Relaxed point defects in In2AsSe (P-3m1)

Each is one defect in a periodic cell, named by the atoms that it adds and removes. Nearby atoms may have rearranged, and its site needn't be the most stable one. Unless it was free, the lattice is the bulk crystal's, which may come from another functional.

One In vacancy (As14In27Se14, charge +1), loosely relaxed in r2SCAN+rVV10:
55
Lattice="8.3747 7.2527 0 -2.0937 10.8791 0 0 0 15.3213" pbc="T T T"
In 2.013 3.424 1.423
In 4.401 14.614 1.369
In 4.327 7.179 1.527
In 6.187 10.766 1.481
In 1.941 10.918 1.515
In 0.115 7.463 1.56
As -0.272 1.79 2.307
As 6.851 6.603 2.302
As -0.378 9.963 2.332
As 2.107 5.923 2.444
As 2.213 13.439 2.423
As 4.025 9.64 2.463
As 6.407 13.284 2.456
In -0.064 2.372 4.881
In 6.379 6.209 4.875
In 0.022 9.74 4.875
In 2.109 6.072 5.018
In 4.167 9.705 5.038
In 2.106 13.384 5.003
In 6.274 13.37 5.034
Se 0.002 4.783 6.051
Se 4.321 4.966 6.05
Se 2.044 8.499 6.128
Se 4.185 12.144 6.146
Se 0.004 12.172 6.082
Se 6.31 15.809 6.113
Se 6.268 8.53 6.197
Se -0.024 2.362 9.225
Se 2.079 5.974 9.192
Se 6.254 5.987 9.234
Se -0.002 9.611 9.181
Se 4.166 9.637 9.193
Se 6.274 13.219 9.179
Se 2.092 13.26 9.184
In 2.092 8.399 10.337
In 6.236 8.425 10.333
In 0.018 12.042 10.287
In 6.29 15.632 10.284
In -0.002 4.788 10.364
In 4.16 4.781 10.371
In 4.179 12.048 10.368
As 4.107 4.805 12.949
As -0.045 4.877 12.943
As 2.122 8.438 12.91
As 6.157 8.503 12.938
As 0.097 12.066 12.886
As 6.326 15.579 12.888
As 4.151 12.078 12.951
In 6.258 18.104 13.255
In 1.988 3.578 13.938
In 4.145 14.523 13.901
In 4.142 7.182 14.049
In 2.14 10.793 14.047
In 6.272 10.928 14.012
In 0.105 7.26 14.079

One In vacancy (As14In27Se14, charge +3), relaxed in r2SCAN+rVV10:
55
Lattice="8.3747 7.2527 0 -2.0937 10.8791 0 0 0 15.3213" pbc="T T T"
In 3.712 7.323 1.298
In 4.163 14.131 1.252
In 1.938 3.497 1.391
In 1.924 11.002 1.428
In -0.159 7.317 1.47
In 6.154 10.731 1.451
As 7.934 7.024 2.158
As 1.874 5.921 2.508
As 3.986 9.641 2.505
As -0.245 9.79 2.539
As 6.232 13.208 2.536
As 2.024 13.418 2.521
As -0.133 2.184 2.562
In 6.658 6.326 4.62
In 2.16 6.123 5.067
In 4.195 9.727 5.087
In 0.052 9.762 5.14
In 2.163 13.425 5.105
In 6.295 13.379 5.124
In 0.009 2.539 5.156
Se 4.5 5.1 5.841
Se 0.058 4.943 6.232
Se 2.118 8.518 6.217
Se 6.307 8.505 6.154
Se 4.21 12.146 6.216
Se 0.061 12.222 6.216
Se 6.285 15.835 6.154
Se -0.038 2.329 9.217
Se 2.086 5.946 9.17
Se 6.255 5.967 9.203
Se -0.02 9.59 9.197
Se 4.168 9.577 9.171
Se 2.08 13.231 9.175
Se 6.256 13.206 9.173
In -0.011 4.767 10.313
In 4.172 4.758 10.32
In 2.081 8.366 10.304
In 6.237 8.382 10.322
In 0.002 12.023 10.288
In 4.169 11.994 10.305
In 6.262 15.615 10.282
As 4.099 4.742 12.901
As -0.054 4.832 12.9
As 2.074 8.395 12.893
As 6.184 8.491 12.931
As 4.136 11.988 12.891
As 0.048 12.064 12.894
As 6.275 15.553 12.887
In 6.245 18.058 13.326
In 4.116 14.424 13.807
In 1.98 3.583 13.934
In 4.169 7.138 13.868
In 0.039 7.21 14.003
In 2.082 10.767 13.962
In 6.271 10.908 13.985

One In vacancy (As14In27Se14, charge -1), loosely relaxed in r2SCAN+rVV10:
55
Lattice="8.3747 7.2527 0 -2.0937 10.8791 0 0 0 15.3213" pbc="T T T"
In 4.293 7.13 1.527
In 0.002 7.454 1.54
In 1.974 10.817 1.528
In 4.221 14.665 1.507
In 1.934 3.564 1.562
In 6.398 10.803 1.553
As 6.704 6.301 2.184
As -0.003 1.966 2.323
As -0.393 9.952 2.258
As 2.067 6.055 2.439
As 4.169 9.636 2.389
As 2.125 13.33 2.368
As 6.31 13.293 2.405
In 6.341 6.141 4.738
In 0.005 2.489 4.842
In -0.013 9.769 4.804
In 2.089 13.351 4.939
In 2.099 6.108 5.007
In 4.209 9.708 4.96
In 6.294 13.388 4.976
Se 4.29 4.938 6.019
Se 0.002 4.867 6.118
Se 6.308 8.504 6.077
Se 2.05 8.565 6.072
Se 4.201 12.147 6.1
Se 0.009 12.16 6.091
Se 6.294 15.825 6.067
Se -0.021 2.35 9.233
Se 2.087 5.981 9.156
Se 6.266 6 9.227
Se -0.024 9.632 9.227
Se 4.181 9.623 9.188
Se 2.067 13.231 9.2
Se 6.257 13.251 9.186
In -0.002 4.8 10.339
In 2.089 8.396 10.33
In 4.164 4.78 10.354
In 6.241 8.424 10.374
In 4.176 12.037 10.375
In 0.004 12.053 10.385
In 6.271 15.645 10.35
As -0.011 4.839 12.91
As 4.161 4.775 12.92
As 2.114 8.408 12.896
As 4.174 12.039 12.948
As 6.276 15.564 12.948
As 6.17 8.505 12.975
As 0.092 12.109 12.986
In 6.269 18.093 13.343
In 4.141 7.149 14.043
In 4.117 14.434 14.038
In 2.05 3.673 14.071
In 0.084 7.218 14.055
In 2.153 10.761 14.05
In 6.308 10.942 14.068

One In vacancy (As14In27Se14, charge -3), loosely relaxed in r2SCAN+rVV10:
55
Lattice="8.3747 7.2527 0 -2.0937 10.8791 0 0 0 15.3213" pbc="T T T"
In 1.975 3.608 1.421
In 4.249 7.184 1.406
In 0.003 7.391 1.389
In 2.046 10.845 1.395
In 6.359 10.862 1.41
In 4.187 14.611 1.377
As -0.01 2.106 2.246
As 6.564 6.218 2.198
As -0.259 9.878 2.202
As 2.107 13.329 2.343
As 2.072 6.066 2.382
As 4.191 9.661 2.368
As 6.295 13.314 2.362
In -0.001 2.467 4.794
In 6.303 6.115 4.763
In -0.011 9.75 4.77
In 2.098 6.11 4.947
In 4.206 9.715 4.935
In 2.09 13.355 4.908
In 6.293 13.371 4.927
Se 4.233 4.917 6.042
Se 0.003 12.152 6.039
Se 6.296 15.803 6.032
Se 0.011 4.867 6.065
Se 6.313 8.506 6.055
Se 2.068 8.554 6.059
Se 4.198 12.153 6.089
Se 2.083 5.975 9.228
Se -0.013 2.325 9.285
Se 6.278 5.974 9.279
Se -0.03 9.622 9.262
Se 4.214 9.574 9.26
Se 2.05 13.21 9.276
Se 6.273 13.261 9.254
In -0.01 4.757 10.392
In 4.191 4.772 10.408
In 2.076 8.412 10.384
In 4.186 12.017 10.372
In 6.295 8.378 10.546
In 6.284 15.661 10.523
In -0.021 12.012 10.554
As 4.208 12.065 12.937
As -0.013 4.814 12.957
As 4.177 4.801 12.973
As 2.091 8.466 12.95
As 6.535 8.253 13.116
As -0.275 11.912 13.12
As 6.293 16.021 13.069
In 2.097 3.52 13.942
In -0.078 7.266 13.911
In 4.234 7.281 13.929
In 6.276 10.741 13.931
In 2.036 10.94 13.918
In 4.308 14.523 13.899
In 0 0.016 15.31

One As vacancy (As13In28Se14, charge +1), relaxed in r2SCAN+rVV10:
55
Lattice="8.3747 7.2527 0 -2.0937 10.8791 0 0 0 15.3213" pbc="T T T"
In 0.041 0.18 1.394
In 4.149 7.137 1.444
In -0.04 7.317 1.417
In 6.365 10.811 1.433
In 4.232 14.556 1.401
In 1.833 3.504 1.457
In 2.176 10.944 1.458
As 0.009 9.776 2.444
As 2.034 13.417 2.407
As 1.989 5.973 2.459
As 6.376 6.128 2.456
As 4.231 9.584 2.461
As 6.295 13.269 2.466
In 0.004 2.495 4.275
In 2.05 6.072 5.049
In 6.303 6.123 5.044
In 4.212 9.694 5.041
In -0.008 9.757 5.029
In 2.073 13.363 4.991
In 6.289 13.335 5.053
Se -0.141 12.251 5.94
Se -0.018 4.704 5.99
Se 6.467 8.614 5.956
Se 4.208 4.914 6.149
Se 4.154 12.136 6.136
Se 2.087 8.511 6.151
Se 6.301 15.757 6.177
Se -0.009 2.359 9.188
Se 2.083 5.976 9.192
Se 6.232 5.989 9.222
Se -0.011 9.634 9.176
Se 4.196 9.624 9.171
Se 2.104 13.242 9.226
Se 6.28 13.267 9.201
In -0.007 4.779 10.322
In 2.095 8.417 10.312
In 6.276 8.417 10.332
In -0.003 12.044 10.328
In 6.277 15.698 10.347
In 4.154 4.77 10.394
In 4.211 12.028 10.363
As 0.004 4.862 12.904
As 2.103 8.447 12.894
As 6.236 8.409 12.914
As 0.054 12.037 12.909
As 6.273 15.719 12.937
As 4.151 4.778 12.985
As 4.222 12.058 12.956
In 0.014 0.037 13.877
In 2.023 3.551 13.922
In 6.356 10.818 13.894
In 4.202 14.478 13.947
In 4.149 7.203 13.98
In 0.014 7.278 13.952
In 2.146 10.831 13.989

One As vacancy (As13In28Se14, charge -1), relaxed in r2SCAN+rVV10:
55
Lattice="8.3747 7.2527 0 -2.0937 10.8791 0 0 0 15.3213" pbc="T T T"
In 4.139 7.136 1.449
In -0.103 7.378 1.437
In 8.087 7.851 1.368
In 6.501 10.436 1.409
In 2.014 10.898 1.442
In 4.313 14.394 1.407
In 1.802 3.453 1.753
As 6.376 6.041 2.333
As -0.272 9.904 2.348
As 1.968 6.038 2.444
As 4.131 9.627 2.359
As 6.38 13.036 2.385
As 2.104 13.353 2.434
In 0.448 2.607 4.374
In 6.39 6.14 4.909
In 4.318 9.712 4.922
In 0.069 9.785 4.92
In 2.137 6.128 5.019
In 2.204 13.327 5.012
In 6.414 13.326 4.96
Se 6.631 8.654 5.759
Se 0.104 4.824 6.075
Se 4.305 4.942 6.078
Se 2.177 8.568 6.087
Se 4.314 12.123 6.115
Se 0.102 12.165 6.117
Se 6.367 15.762 6.079
Se 4.152 9.604 9.134
Se -0.059 2.373 9.212
Se 2.08 5.975 9.229
Se -0.048 9.638 9.215
Se 2.032 13.284 9.184
Se 6.292 13.263 9.235
Se 6.194 5.94 9.261
In 2.075 8.422 10.332
In 6.22 8.399 10.336
In 4.15 12.037 10.286
In -0.041 12.07 10.343
In -0.007 4.778 10.402
In 6.252 15.682 10.384
In 4.119 4.751 10.476
As 2.066 8.448 12.908
As 6.201 8.443 12.899
As -0.03 12.074 12.922
As 4.137 12.061 12.865
As -0.056 4.818 12.983
As 6.226 15.712 12.957
As 4.061 4.75 13.069
In 8.332 7.277 13.923
In 4.154 14.443 13.948
In 4.141 7.213 13.979
In -0.023 7.263 13.963
In 2.076 10.86 13.963
In 6.197 10.863 13.965
In 1.939 3.527 14.146

One As vacancy (As13In28Se14, charge -3), relaxed in r2SCAN+rVV10:
55
Lattice="8.3747 7.2527 0 -2.0937 10.8791 0 0 0 15.3213" pbc="T T T"
In 0.247 0.581 1.388
In 4.137 7.063 1.45
In 4.348 14.679 1.397
In 1.799 3.093 1.5
In -0.007 7.206 1.453
In 2.19 10.925 1.46
In 6.668 10.506 1.77
As -0.006 9.711 2.347
As 2.19 13.429 2.345
As 1.999 5.717 2.376
As 6.529 6.305 2.36
As 4.203 9.542 2.408
As 6.266 13.158 2.394
In -0.174 2.666 4.406
In 2.015 6.078 4.949
In 6.266 6.217 4.94
In -0.023 9.806 4.927
In 2.085 13.353 4.925
In 4.161 9.677 4.987
In 6.303 13.407 4.971
Se -0.096 12.258 5.914
Se 4.199 4.933 6.043
Se 2.034 8.515 6.085
Se 6.277 8.581 6.115
Se 4.186 12.146 6.07
Se 6.259 15.836 6.089
Se -0.032 4.964 6.157
Se 2.041 13.267 9.122
Se -0.053 2.358 9.214
Se 2.074 6.006 9.202
Se 6.259 5.974 9.204
Se -0.014 9.618 9.161
Se 4.148 9.61 9.221
Se 6.262 13.241 9.217
In 4.159 4.766 10.332
In -0.008 12.048 10.303
In 6.285 15.666 10.328
In -0.018 4.779 10.369
In 2.069 8.417 10.366
In 6.24 8.402 10.374
In 4.135 12.06 10.377
As -0.034 4.784 12.948
As 4.169 4.782 12.912
As 2.079 8.45 12.944
As 0.005 12.078 12.873
As 6.297 15.708 12.9
As 6.252 8.465 12.953
As 4.251 12.036 12.98
In -2.092 10.875 13.946
In 4.211 14.487 13.93
In 2.077 3.596 14.019
In -0.003 7.209 13.97
In 4.179 7.196 13.961
In 2.1 10.89 13.974
In 6.314 10.831 14.19

One Se vacancy (As14In28Se13, charge +2), relaxed in r2SCAN+rVV10:
55
Lattice="8.3747 7.2527 0 -2.0937 10.8791 0 0 0 15.3213" pbc="T T T"
In 2.177 10.854 1.341
In 2.091 3.785 1.357
In 8.254 7.233 1.352
In -0.049 7.284 1.381
In 4.175 7.3 1.393
In 6.288 10.926 1.38
In 4.155 14.483 1.411
As 0.063 2.417 2.338
As -0.013 9.764 2.319
As 6.228 6.027 2.449
As 1.999 13.272 2.381
As 2.076 6.139 2.465
As 4.232 9.698 2.468
As 6.271 13.319 2.482
In -0.409 2.745 4.795
In 0.024 9.245 4.78
In 2.489 13.583 4.838
In 2.166 6.029 5.026
In 6.34 6.19 5.002
In 4.098 9.733 5.029
In 6.291 13.368 5.061
Se 0.036 4.901 6.213
Se 4.288 4.915 6.205
Se 2.065 8.477 6.21
Se 6.264 8.583 6.186
Se 4.195 12.16 6.215
Se 6.316 15.811 6.189
Se 0.027 2.335 9.18
Se 2.093 5.961 9.189
Se 6.289 5.967 9.189
Se -0.017 9.618 9.214
Se 4.177 9.594 9.181
Se 2.065 13.218 9.196
Se 6.282 13.228 9.196
In 0.006 4.755 10.326
In 4.199 4.763 10.33
In 2.089 8.389 10.323
In 6.295 8.397 10.309
In 4.185 12.02 10.312
In 0.002 12.021 10.387
In 6.283 15.641 10.354
As -0.001 4.802 12.9
As 4.203 4.819 12.905
As 2.094 8.413 12.897
As 6.273 8.439 12.884
As 4.188 12.057 12.888
As 6.271 15.677 12.929
As 0.001 12.063 12.955
In 2.115 3.618 13.894
In 0.007 7.213 13.901
In 4.202 7.23 13.919
In 2.116 10.828 13.875
In 6.285 10.847 13.895
In 4.182 14.456 13.92
In 6.268 18.103 13.89

One Se vacancy (As14In28Se13, charge -4), relaxed in r2SCAN+rVV10:
55
Lattice="8.3747 7.2527 0 -2.0937 10.8791 0 0 0 15.3213" pbc="T T T"
In 2.129 3.515 1.436
In 4.201 7.227 1.406
In 0.023 7.29 1.4
In 6.355 10.805 1.428
In -2.002 10.865 1.415
In 2.015 10.897 1.483
In 4.102 14.428 1.475
As 2.103 5.993 2.38
As 6.325 6.025 2.383
As 4.19 9.66 2.378
As 6.303 13.263 2.361
As 0.041 2.369 2.518
As 0.004 9.618 2.563
As 2.078 13.256 2.642
In 2.077 6.201 4.984
In 6.312 6.205 4.988
In 4.197 9.743 4.989
In 6.253 13.34 4.961
In 0.59 2.305 5.196
In -0.163 10.295 5.285
In 1.548 13.284 5.432
Se 2.046 8.606 6.008
Se 6.401 8.662 5.992
Se 4.146 12.163 6.014
Se 0.001 5.023 6.088
Se 4.21 5.143 6.114
Se 6.183 15.712 6.083
Se 0.029 2.337 9.087
Se 6.276 5.947 9.121
Se -0.014 9.633 9.127
Se 4.192 9.598 9.101
Se 2.045 13.243 9.057
Se 6.277 13.231 9.118
Se 2.097 6.001 9.153
In 6.289 8.385 10.234
In -0.002 4.772 10.254
In 4.18 4.762 10.275
In 2.104 8.432 10.283
In 0.011 12.043 10.301
In 4.161 12.032 10.263
In 6.282 15.643 10.286
As -0.002 4.784 12.833
As 6.293 8.42 12.82
As 4.19 4.781 12.852
As 2.094 8.442 12.863
As 4.189 12.038 12.865
As 0.01 12.052 12.869
As 6.274 15.662 12.867
In 2.094 3.594 13.948
In 0.014 7.197 13.914
In 4.204 7.21 13.906
In 6.293 10.823 13.928
In 6.287 18.089 13.928
In 2.105 10.851 13.983
In 4.185 14.446 13.966

One Se vacancy (As14In28Se13, charge -1, atomic moments summing to 0.6 μB), relaxed in r2SCAN+rVV10:
55
Lattice="8.3747 7.2527 0 -2.0937 10.8791 0 0 0 15.3213" pbc="T T T"
In 2.056 10.9 1.343
In 0.003 0.092 1.423
In 2.017 3.62 1.442
In 0.002 7.33 1.449
In 4.183 7.284 1.398
In 6.298 10.877 1.432
In 4.177 14.537 1.426
As 2.096 6.064 2.41
As 6.285 6.073 2.416
As 4.168 9.707 2.402
As 2.074 13.302 2.384
As 6.292 13.321 2.41
As -0.004 9.75 2.463
As -0.025 2.441 2.572
In 6.242 5.961 5.003
In 2.081 6.065 4.999
In 4.203 9.684 4.989
In 1.986 12.956 4.981
In 6.409 13.407 4.991
In 0.114 10.315 5.054
In 0.181 2.122 5.223
Se 4.125 4.65 6.019
Se 2.04 8.555 6.037
Se 6.419 15.901 6.026
Se 0.037 4.812 6.113
Se 4.302 12.14 6.077
Se 6.173 8.367 6.152
Se 0.019 2.373 9.122
Se 4.171 9.639 9.139
Se 2.097 5.998 9.156
Se 6.263 5.967 9.169
Se -0.023 9.653 9.154
Se 2.074 13.248 9.18
Se 6.28 13.274 9.163
In 0.004 4.799 10.301
In 4.174 4.789 10.341
In 2.086 8.43 10.285
In 6.278 8.416 10.257
In 4.196 12.048 10.304
In -0.008 12.052 10.344
In 6.281 15.682 10.339
As 6.279 8.457 12.837
As -0.008 4.84 12.884
As 4.168 4.816 12.917
As 2.087 8.44 12.859
As -0.018 12.081 12.907
As 4.2 12.072 12.882
As 6.269 15.713 12.916
In 0.006 7.258 13.946
In 4.201 7.254 13.913
In 8.348 7.258 13.947
In 2.104 10.855 13.882
In 6.3 10.85 13.934
In 4.181 14.476 13.932
In 2.067 3.613 13.959

One Se vacancy (As14In28Se13, charge -3, atomic moments summing to 0.6 μB), relaxed in r2SCAN+rVV10:
55
Lattice="8.3747 7.2527 0 -2.0937 10.8791 0 0 0 15.3213" pbc="T T T"
In 2.157 3.543 1.445
In 0.03 7.238 1.389
In 4.215 7.244 1.41
In -2.031 10.912 1.377
In 6.37 10.82 1.465
In 2.079 10.937 1.454
In 4.142 14.462 1.471
As 2.124 6.014 2.399
As 6.341 6.05 2.399
As 0.019 9.635 2.412
As 4.204 9.668 2.4
As 6.309 13.272 2.401
As 0.082 2.384 2.537
As 2.118 13.282 2.623
In 2.021 6.239 4.996
In 6.284 6.224 4.997
In 4.161 9.77 5.004
In -0.322 10.134 5.043
In 6.282 13.278 5.002
In 0.631 2.061 5.169
In 1.588 13.413 5.356
Se 1.928 8.696 5.977
Se 6.373 8.666 6.026
Se 4.112 12.187 6.042
Se 0.041 4.896 6.069
Se 4.174 5.201 6.137
Se 6.167 15.697 6.094
Se 0.034 2.33 9.086
Se 6.275 5.952 9.135
Se 4.168 9.597 9.103
Se 2.059 13.24 9.117
Se 6.279 13.227 9.13
Se 2.083 5.998 9.165
Se -0.02 9.627 9.152
In 6.282 8.396 10.227
In -0.003 4.756 10.268
In 4.178 4.776 10.295
In 2.091 8.425 10.305
In 0.002 12.038 10.325
In 4.177 12.02 10.279
In 6.277 15.639 10.302
As 0.007 4.772 12.847
As 6.287 8.43 12.81
As 4.201 4.787 12.87
As 2.1 8.435 12.884
As 4.209 12.039 12.875
As 0.014 12.058 12.889
As 6.28 15.662 12.88
In 0.014 7.186 13.906
In 4.22 7.214 13.914
In 6.275 18.097 13.904
In 2.11 3.599 13.959
In 6.309 10.815 13.955
In 2.118 10.854 13.961
In 4.195 14.448 13.966

One interstitial In atom (As14In29Se14, charge +1), relaxed in r2SCAN+rVV10:
57
Lattice="8.3747 7.2527 0 -2.0937 10.8791 0 0 0 15.3213" pbc="T T T"
In 2.113 3.681 1.402
In 0.022 7.244 1.392
In 4.144 7.266 1.41
In 8.366 7.267 1.382
In 2.112 10.917 1.358
In 6.249 10.923 1.38
In 4.15 14.484 1.373
As -0.001 2.449 2.325
As 6.269 6.039 2.336
As 0.02 9.683 2.327
As 4.179 9.692 2.401
As 2.082 13.306 2.429
As 6.281 13.325 2.39
As 2.092 6.06 2.484
In 0.01 2.499 4.869
In 6.235 6.043 4.877
In 0.043 9.66 4.87
In 6.307 13.231 4.947
In 2.101 6.076 5.049
In 4.082 9.739 4.959
In 2.183 13.376 4.994
Se 6.261 8.512 5.98
Se 0.023 12.116 6.007
Se 6.294 15.712 6.004
Se 0.019 4.827 6.157
Se 4.228 4.899 6.18
Se 2.058 8.515 6.175
Se 4.225 12.124 6.165
In 8.373 7.254 7.659
Se 4.224 9.623 9.141
Se 2.057 13.24 9.137
Se 2.058 6.014 9.152
Se 6.264 13.311 9.161
Se -0.014 2.426 9.312
Se 6.26 6.022 9.314
Se 0.022 9.625 9.336
In 4.1 4.762 10.324
In 4.182 12.061 10.269
In -0.024 4.906 10.37
In 2.2 8.399 10.358
In 6.238 8.479 10.448
In 0.047 12.094 10.435
In 6.273 15.638 10.451
As 4.188 12.075 12.833
As -0.001 4.81 12.927
As 4.199 4.831 12.889
As 2.101 8.444 12.917
As 6.261 8.453 12.99
As 0.012 12.097 12.976
As 6.284 15.688 12.995
In 2.131 3.65 13.943
In 0.033 7.212 13.939
In -2.084 10.872 13.934
In 2.135 10.871 13.907
In 6.259 10.892 13.927
In 4.168 14.455 13.914
In 4.168 7.22 13.959

One interstitial In atom (As14In29Se14, charge +3), loosely relaxed in r2SCAN+rVV10:
57
Lattice="8.3747 7.2527 0 -2.0937 10.8791 0 0 0 15.3213" pbc="T T T"
In 0.017 12.125 0.08
In 4.201 7.286 1.338
In -0.081 7.276 1.416
In 6.316 10.986 1.414
In 4.193 14.444 1.419
In 8.331 7.26 1.612
In 2.147 10.84 1.63
In 2.07 3.698 1.672
As 6.228 6.004 2.398
As 2.093 6.16 2.41
As 4.297 9.662 2.427
As 6.278 13.33 2.531
As -0.059 2.457 2.567
As -0.001 9.646 2.55
As 2.111 13.306 2.562
In 2.113 6.092 5.009
In 6.3 6.116 4.996
In 4.189 9.728 5.02
In -0.005 9.701 5.134
In 6.288 13.36 5.105
In -0.02 2.498 5.156
In 2.125 13.353 5.15
Se 0.043 4.937 6.206
Se 4.216 4.933 6.155
Se 2.133 8.5 6.155
Se 6.256 8.5 6.176
Se 0.008 12.141 6.223
Se 4.223 12.107 6.206
Se 6.248 15.79 6.206
Se -0.09 2.411 9.089
Se -0.028 9.504 9.09
Se 2.154 13.285 9.093
Se 2.088 5.969 9.192
Se 6.26 5.981 9.192
Se 4.153 9.598 9.174
Se 6.258 13.235 9.198
In -0.011 12.018 9.895
In -0.006 4.788 10.307
In 4.18 4.776 10.323
In 2.079 8.394 10.304
In 6.263 8.407 10.282
In 4.174 12.01 10.299
In 6.252 15.651 10.32
As 0.014 12.075 12.506
As 4.239 4.833 12.909
As -0.07 4.857 12.894
As 2.078 8.391 12.89
As 6.257 8.491 12.872
As 4.218 12.08 12.887
As 6.273 15.651 12.909
In 2.08 3.625 13.633
In -2.078 10.871 13.649
In 2.101 10.845 13.692
In 4.211 7.249 13.901
In 0.001 7.245 13.97
In 6.281 10.858 13.965
In 4.19 14.456 13.968

One interstitial In atom (As14In29Se14, charge -1), relaxed in r2SCAN+rVV10:
57
Lattice="8.3747 7.2527 0 -2.0937 10.8791 0 0 0 15.3213" pbc="T T T"
In 2.123 3.666 1.415
In 0.042 7.23 1.407
In 4.146 7.268 1.428
In 2.139 10.881 1.357
In 6.234 10.889 1.373
In 4.155 14.492 1.365
In 6.28 18.123 1.387
As 0.001 2.434 2.332
As 6.27 6.033 2.363
As 0.034 9.672 2.351
As 2.099 13.283 2.429
As 6.281 13.306 2.377
As 2.102 6.043 2.518
As 4.188 9.679 2.462
In -0.01 2.487 4.884
In 6.221 6.009 4.927
In 0.043 9.648 4.906
In 6.274 13.223 4.94
In 2.168 13.389 5.002
In 2.054 6.071 5.103
In 4.114 9.74 5.054
Se 6.304 8.482 6.038
Se 0.021 12.129 5.995
Se 6.301 15.678 6.004
Se -0.05 4.808 6.158
Se 4.174 4.883 6.202
Se 2.049 8.516 6.202
Se 4.196 12.184 6.195
In 0.001 0 7.659
Se 2.088 5.953 9.119
Se 4.232 9.621 9.114
Se 2.111 13.255 9.114
Se 6.334 13.331 9.161
Se -0.019 2.459 9.311
Se 6.26 6.007 9.324
Se -0.022 9.654 9.281
In 4.229 12.065 10.214
In 4.114 4.748 10.316
In 2.168 8.396 10.263
In 0.011 4.913 10.376
In 6.239 8.49 10.409
In 0.063 12.128 10.386
In 6.29 15.651 10.437
As 4.179 12.094 12.799
As -0.002 4.831 12.94
As 4.181 4.854 12.889
As 2.093 8.458 12.855
As 6.247 8.465 12.964
As 0.012 12.104 12.951
As 6.28 15.704 12.989
In 0.003 0.017 13.929
In 0.047 7.248 13.945
In 2.135 10.869 13.889
In 6.238 10.906 13.91
In 4.157 14.47 13.903
In 2.124 3.644 13.952
In 4.143 7.256 13.96

One interstitial In atom (As14In29Se14, charge +2, atomic moments summing to 0.6 μB), relaxed in r2SCAN+rVV10:
57
Lattice="8.3747 7.2527 0 -2.0937 10.8791 0 0 0 15.3213" pbc="T T T"
In 0.019 12.117 0.29
In -0.064 7.295 1.392
In 4.196 7.291 1.354
In 6.359 10.964 1.395
In 4.17 14.437 1.396
In 2.087 3.866 1.532
In 8.192 7.152 1.49
In 2.281 10.74 1.506
As 0.02 2.414 2.448
As -0.002 9.697 2.448
As 2.066 13.259 2.446
As 6.148 5.953 2.489
As 2.086 6.241 2.508
As 4.387 9.641 2.505
As 6.284 13.33 2.481
In 0.006 2.468 5.038
In 0.005 9.722 5.034
In 2.103 13.333 5.034
In 2.113 6.099 5.093
In 6.287 6.094 5.072
In 4.211 9.719 5.086
In 6.297 13.352 5.052
Se 0.018 4.886 6.173
Se 4.202 4.866 6.18
Se 2.108 8.536 6.18
Se 6.313 8.501 6.194
Se 0.012 12.136 6.168
Se 4.208 12.145 6.171
Se 6.298 15.776 6.173
Se -0.058 2.385 9.113
Se -0.032 9.565 9.122
Se 2.107 13.263 9.122
Se 2.073 5.979 9.172
Se 6.259 5.989 9.176
Se 4.157 9.613 9.172
Se 6.249 13.236 9.17
In -0.019 12.029 10.117
In -0.02 4.782 10.286
In 4.171 4.778 10.3
In 2.071 8.403 10.29
In 6.267 8.413 10.285
In 4.165 12.029 10.3
In 6.255 15.651 10.299
As -0.001 12.094 12.714
As -0.053 4.844 12.867
As 4.222 4.84 12.883
As 2.075 8.404 12.871
As 6.258 8.492 12.868
As 4.196 12.092 12.882
As 6.276 15.668 12.882
In 2.085 3.704 13.812
In 8.337 7.219 13.788
In 2.136 10.821 13.809
In -0.004 7.233 13.933
In 4.203 7.253 13.892
In 6.275 10.875 13.937
In 4.19 14.485 13.937

One interstitial As atom (As15In28Se14, charge +1), loosely relaxed in r2SCAN+rVV10:
57
Lattice="8.3747 7.2527 0 -2.0937 10.8791 0 0 0 15.3213" pbc="T T T"
In 6.253 10.9 1.224
In 4.116 7.278 1.345
In 2.04 10.879 1.327
In 4.17 14.385 1.341
In 6.195 18.014 1.27
In -0.033 7.278 1.354
In 2.017 3.598 1.468
As -0.136 2.294 2.338
As 6.193 5.954 2.262
As 4.166 9.708 2.328
As 2.048 6.043 2.401
As -0.047 9.695 2.365
As 2.054 13.265 2.412
As 6.305 13.263 2.391
As 7.22 10.058 4.482
In 6.267 5.95 4.806
In -0.107 9.75 4.932
In 4 9.826 4.893
In 2.176 6.222 4.957
In 6.42 13.229 4.978
In 2.197 13.38 4.97
Se 6.044 8.378 5.917
Se 4.21 4.914 6.103
Se 2.024 8.62 6.089
Se 4.266 12.174 6.134
Se 6.232 15.766 6.059
Se 0.378 12.014 6.327
In 0.497 2.836 6.463
Se 0.196 5.523 6.537
Se 4.158 9.629 9.041
Se 6.231 5.964 9.134
Se -0.029 9.62 9.134
Se 6.277 13.265 9.135
Se 0.003 2.407 9.157
Se 2.171 5.997 9.201
Se 2.087 13.322 9.151
In 6.17 8.373 10.23
In 4.182 12.044 10.219
In 0.026 4.907 10.308
In 2.098 8.448 10.265
In 0.08 12.02 10.281
In 6.26 15.687 10.286
In 4.206 4.784 10.438
As 2.074 8.458 12.829
As 6.262 8.466 12.796
As -0.046 12.089 12.847
As 4.116 12.061 12.776
As -0.017 4.831 12.867
As 6.252 15.674 12.85
As 4.154 4.811 13
In 8.339 7.222 13.809
In 6.22 10.894 13.78
In 0.003 7.255 13.882
In 4.176 7.282 13.878
In 2.053 10.863 13.859
In 4.192 14.426 13.88
In 2.029 3.587 13.96
